Relaxed structures: P63/mmc NiSb(10-10) on Fd-3m C(100)

2 cells of NiSb(10-10) on 6 of C(100), with [0001] along [011]; the film is strained by −1.3% and −3.6% in the plane and +2.5% along its normal. The learned potential PET-MAD placed the film on the substrate, for up to three pairs of terminations. DFT then relaxed up to 6 Å on each side of the interface, with the rest of the substrate held and the rest of the film rigid, and the same atoms of each slab alone.

The interface (96 C, 12 H, 16 Ni and 16 Sb atoms), relaxed in r2SCAN+rVV10:
140
Lattice="5.0329 0 0 0 7.5494 0 0 0 43.2" pbc="T T F"
H 2.271 1.26 7.433
H 4.787 1.26 7.433
H 2.271 3.776 7.433
H 4.787 3.776 7.433
H 2.271 6.293 7.433
H 4.787 6.293 7.433
H 1.155 1.255 8.198
H 3.671 1.255 8.198
H 1.155 3.772 8.198
H 3.671 3.772 8.198
H 1.155 6.288 8.198
H 3.671 6.288 8.198
C 0.148 1.259 8.45
C 2.665 1.259 8.45
C 0.148 3.775 8.45
C 2.665 3.775 8.45
C 0.148 6.292 8.45
C 2.665 6.292 8.45
C 2.511 0.001 9.285
C 5.028 0.001 9.285
C 2.511 2.517 9.285
C 5.028 2.517 9.285
C 2.511 5.034 9.285
C 5.028 5.034 9.285
C 1.256 0 10.184
C 3.773 0 10.184
C 1.256 2.517 10.184
C 3.773 2.517 10.184
C 1.256 5.033 10.184
C 3.773 5.033 10.184
C 1.259 1.258 11.067
C 3.775 1.258 11.067
C 1.259 3.775 11.067
C 3.775 3.775 11.067
C 1.259 6.291 11.067
C 3.775 6.291 11.067
C 0 1.258 11.955
C 2.516 1.258 11.955
C 0 3.774 11.955
C 2.516 3.774 11.955
C 0 6.291 11.955
C 2.516 6.291 11.955
C 0 0 12.841
C 2.517 0 12.841
C 0 2.517 12.841
C 2.517 2.517 12.841
C 0 5.033 12.841
C 2.517 5.033 12.841
C 1.258 0 13.731
C 3.775 0 13.731
C 1.258 2.517 13.731
C 3.775 2.517 13.731
C 1.258 5.033 13.731
C 3.775 5.033 13.731
C 1.258 1.258 14.62
C 3.775 1.258 14.62
C 1.258 3.775 14.62
C 3.775 3.775 14.62
C 1.258 6.291 14.62
C 3.775 6.291 14.62
C 0 1.258 15.51
C 2.517 1.258 15.51
C 0 3.775 15.51
C 2.517 3.775 15.51
C 0 6.291 15.51
C 2.517 6.291 15.51
C 0 0 16.4
C 2.517 0 16.4
C 0 2.517 16.4
C 2.517 2.517 16.4
C 0 5.033 16.4
C 2.517 5.033 16.4
C 1.258 0 17.289
C 3.775 0 17.289
C 1.258 2.517 17.289
C 3.775 2.517 17.289
C 1.258 5.033 17.289
C 3.775 5.033 17.289
C 1.249 1.258 18.177
C 3.784 1.258 18.178
C 1.25 3.774 18.179
C 3.784 3.774 18.179
C 1.249 6.292 18.179
C 3.786 6.292 18.179
C 2.516 1.258 19.018
C 2.517 3.774 19.021
C 2.517 6.292 19.02
C 0 1.262 19.121
C 0.001 3.771 19.12
C 0.001 6.293 19.124
C 2.515 0.004 19.867
C 2.517 2.512 19.866
C 2.518 5.034 19.873
C 5.031 0.01 20.049
C 0 5.03 20.041
C 5.032 2.51 20.053
C 1.353 0.007 20.862
C 3.677 0.006 20.863
C 1.356 2.509 20.862
C 3.676 2.509 20.864
C 1.344 5.033 20.863
C 3.69 5.034 20.865
C 1.737 1.257 21.703
C 3.297 1.257 21.704
C 1.652 3.769 21.666
C 3.381 3.769 21.669
C 1.652 6.298 21.666
C 3.38 6.297 21.67
Sb 0.001 3.398 23.246
Sb 0.001 6.667 23.246
Ni 1.282 1.258 23.741
Ni 3.752 1.258 23.741
Ni 1.259 5.033 24.663
Ni 3.775 5.033 24.663
Sb 2.517 3.008 25.396
Sb 2.517 7.057 25.396
Sb 0.001 1.258 26.373
Sb 0.001 5.033 26.79
Ni 1.264 3.088 27.728
Ni 3.77 3.088 27.728
Ni 1.264 6.977 27.728
Ni 3.77 6.977 27.728
Sb 2.517 1.258 28.949
Sb 2.517 5.033 28.949
Sb 0 3.145 30.023
Sb 0 6.919 30.023
Ni 1.253 1.257 31.211
Ni 3.781 1.258 31.213
Ni 1.253 5.032 31.211
Ni 3.781 5.032 31.213
Sb 2.519 3.145 32.362
Sb 2.519 6.92 32.362
Sb 0.001 1.257 33.551
Sb 0.001 5.031 33.551
Ni 1.286 3.143 34.573
Ni 3.745 3.144 34.571
Ni 1.286 6.918 34.573
Ni 3.745 6.919 34.571
Sb 2.517 1.256 35.823
Sb 2.517 5.031 35.823

The strained slab of P63/mmc NiSb(10-10) alone (16 Ni and 16 Sb atoms), relaxed in r2SCAN+rVV10:
32
Lattice="5.0329 0 0 0 7.5494 0 0 0 25.92" pbc="T T F"
Sb 5.031 3.142 6.665
Sb 5.03 6.917 6.665
Ni 1.224 1.255 7.855
Ni 3.803 1.255 7.855
Ni 1.224 5.03 7.855
Ni 3.803 5.03 7.855
Sb 2.514 3.143 8.871
Sb 2.514 6.917 8.871
Sb 5.03 1.256 10.092
Sb 5.03 5.031 10.092
Ni 1.261 3.144 11.232
Ni 3.766 3.144 11.232
Ni 1.261 6.918 11.232
Ni 3.766 6.918 11.232
Sb 2.513 1.257 12.421
Sb 2.513 5.031 12.421
Sb 5.029 3.143 13.496
Sb 5.029 6.918 13.496
Ni 1.25 1.256 14.684
Ni 3.777 1.256 14.686
Ni 1.25 5.03 14.684
Ni 3.777 5.031 14.686
Sb 2.515 3.144 15.834
Sb 2.515 6.918 15.834
Sb 5.031 1.255 17.023
Sb 5.031 5.03 17.023
Ni 1.282 3.142 18.045
Ni 3.741 3.143 18.044
Ni 1.282 6.917 18.045
Ni 3.741 6.917 18.044
Sb 2.514 1.255 19.296
Sb 2.514 5.029 19.296
